Relaxed structures: P4/nmm BiOCl(001) on P63/mmc WSe2(0001)

3 cells of BiOCl(001) on 5 of WSe2(0001), with [110] along [1-100]; the film is strained by +3.8% and −0.1% in the plane and −2.2% along its normal. The learned potential PET-MAD placed the film on the substrate, for up to three pairs of terminations. DFT then relaxed up to 6 Å on each side of the interface, with the rest of the substrate held and the rest of the film rigid, and the same atoms of each slab alone.

The interface (18 Bi, 18 Cl, 18 O, 40 Se and 20 W atoms), relaxed in r2SCAN+rVV10:
114
Lattice="0 5.7146 0 -8.2483 -2.8573 0 0 0 60.48" pbc="T T F"
Se -6.592 -1.912 7.363
Se -8.242 0.946 7.363
Se -4.942 0.946 7.363
Se -1.643 0.946 7.363
Se -3.293 3.803 7.363
W -8.245 -0.959 9.027
W -4.945 -0.959 9.027
W -6.595 1.898 9.027
W -3.296 1.898 9.027
W -1.646 4.755 9.027
Se -6.595 -1.912 10.687
Se -8.245 0.945 10.687
Se -4.945 0.945 10.687
Se -1.646 0.945 10.687
Se -3.296 3.802 10.687
Se -4.949 -0.952 14.003
Se -6.599 1.905 14.003
Se -3.299 1.905 14.003
Se 0 1.905 14.003
Se -1.65 4.762 14.003
W -6.599 -1.905 15.669
W -4.949 0.952 15.669
W -1.65 0.952 15.669
W -3.299 3.81 15.669
W 0 3.81 15.669
Se -4.949 -0.952 17.336
Se -6.599 1.905 17.336
Se -3.299 1.905 17.336
Se 0 1.905 17.336
Se -1.65 4.762 17.336
Se -6.599 -1.905 20.545
Se -4.949 0.952 20.545
Se -1.65 0.952 20.545
Se -3.299 3.81 20.545
Se 0 3.81 20.545
W -4.949 -0.952 22.211
W -6.599 1.905 22.211
W -3.299 1.905 22.211
W 0 1.905 22.211
W -1.65 4.762 22.211
Se -6.599 -1.905 23.877
Se -4.949 0.952 23.877
Se -1.65 0.952 23.877
Se -3.299 3.81 23.877
Se 0 3.81 23.877
Se -4.978 -0.993 27.143
Se -6.625 1.865 27.143
Se -3.329 1.869 27.141
Se -0.026 1.87 27.141
Se -1.677 4.729 27.142
W -6.629 -1.946 28.809
W -4.975 0.911 28.809
W -1.678 0.921 28.806
W -3.326 3.773 28.808
W -0.028 3.775 28.808
Se -4.98 -1.001 30.472
Se -6.623 1.858 30.473
Se -3.329 1.869 30.473
Se -0.028 1.872 30.473
Se -1.677 4.737 30.471
Cl -7.308 -2.468 33.674
Cl -4.555 0.411 33.675
Cl -1.805 3.181 33.669
Bi -7.306 0.351 34.994
Bi -1.806 0.369 34.994
Bi -4.556 3.202 34.993
O -5.933 -1.062 36.213
O -3.182 -1.067 36.212
O -5.928 1.796 36.214
O -3.181 1.791 36.214
O -0.433 1.788 36.215
O -0.43 4.646 36.213
Bi -7.304 -2.501 37.438
Bi -4.556 0.353 37.438
Bi -1.806 3.224 37.437
Cl -7.305 0.364 38.74
Cl -1.806 0.365 38.74
Cl -4.556 3.222 38.74
Cl -7.306 -2.489 40.861
Cl -4.556 0.369 40.861
Cl -1.807 3.226 40.861
Bi -7.309 0.366 42.168
Bi -1.81 0.366 42.168
Bi -4.559 3.224 42.168
O -5.935 -1.065 43.398
O -3.185 -1.063 43.396
O -5.934 1.794 43.396
O -3.185 1.793 43.398
O -0.436 1.794 43.396
O -0.436 4.65 43.398
Bi -7.306 -2.491 44.627
Bi -4.557 0.366 44.627
Bi -1.807 3.223 44.627
Cl -7.305 0.364 45.932
Cl -1.806 0.365 45.932
Cl -4.556 3.222 45.932
Cl -7.306 -2.489 48.053
Cl -4.556 0.369 48.053
Cl -1.807 3.226 48.053
Bi -7.312 0.376 49.365
Bi -1.814 0.376 49.365
Bi -4.563 3.233 49.365
O -5.934 -1.057 50.586
O -3.186 -1.056 50.585
O -5.936 1.801 50.585
O -3.184 1.801 50.586
O -0.437 1.801 50.585
O -0.435 4.658 50.586
Bi -7.309 -2.486 51.81
Bi -4.559 0.371 51.81
Bi -1.81 3.229 51.81
Cl -7.308 0.373 53.157
Cl -1.809 0.373 53.157
Cl -4.558 3.231 53.157

The strained slab of P4/nmm BiOCl(001) alone (18 Bi, 18 Cl and 18 O atoms), relaxed in r2SCAN+rVV10:
54
Lattice="0 5.7146 0 -8.2483 -2.8573 0 0 0 33.6" pbc="T T F"
Cl -7.306 -2.512 7.038
Cl -4.555 0.346 7.041
Cl -1.806 3.203 7.04
Bi -7.305 0.348 8.387
Bi -1.806 0.348 8.389
Bi -4.555 3.206 8.387
O -5.931 -1.081 9.611
O -3.18 -1.082 9.611
O -5.93 1.776 9.611
O -3.181 1.777 9.614
O -0.431 1.776 9.612
O -0.432 4.634 9.613
Bi -7.307 -2.505 10.833
Bi -4.559 0.351 10.832
Bi -1.809 3.209 10.832
Cl -7.302 0.343 12.145
Cl -1.803 0.343 12.145
Cl -4.552 3.2 12.145
Cl -7.303 -2.51 14.266
Cl -4.553 0.347 14.266
Cl -1.804 3.204 14.266
Bi -7.306 0.345 15.573
Bi -1.807 0.344 15.573
Bi -4.556 3.202 15.573
O -5.931 -1.087 16.803
O -3.182 -1.085 16.802
O -5.931 1.772 16.802
O -3.182 1.771 16.803
O -0.432 1.772 16.802
O -0.433 4.628 16.803
Bi -7.303 -2.513 18.032
Bi -4.553 0.344 18.032
Bi -1.804 3.202 18.032
Cl -7.302 0.343 19.337
Cl -1.803 0.343 19.337
Cl -4.552 3.2 19.337
Cl -7.303 -2.51 21.458
Cl -4.553 0.347 21.458
Cl -1.804 3.204 21.458
Bi -7.309 0.354 22.771
Bi -1.81 0.354 22.771
Bi -4.56 3.211 22.771
O -5.931 -1.079 23.992
O -3.183 -1.078 23.99
O -5.932 1.779 23.99
O -3.181 1.779 23.992
O -0.433 1.779 23.99
O -0.432 4.636 23.992
Bi -7.306 -2.508 25.215
Bi -4.556 0.35 25.215
Bi -1.807 3.207 25.215
Cl -7.305 0.352 26.562
Cl -1.806 0.352 26.562
Cl -4.555 3.209 26.562
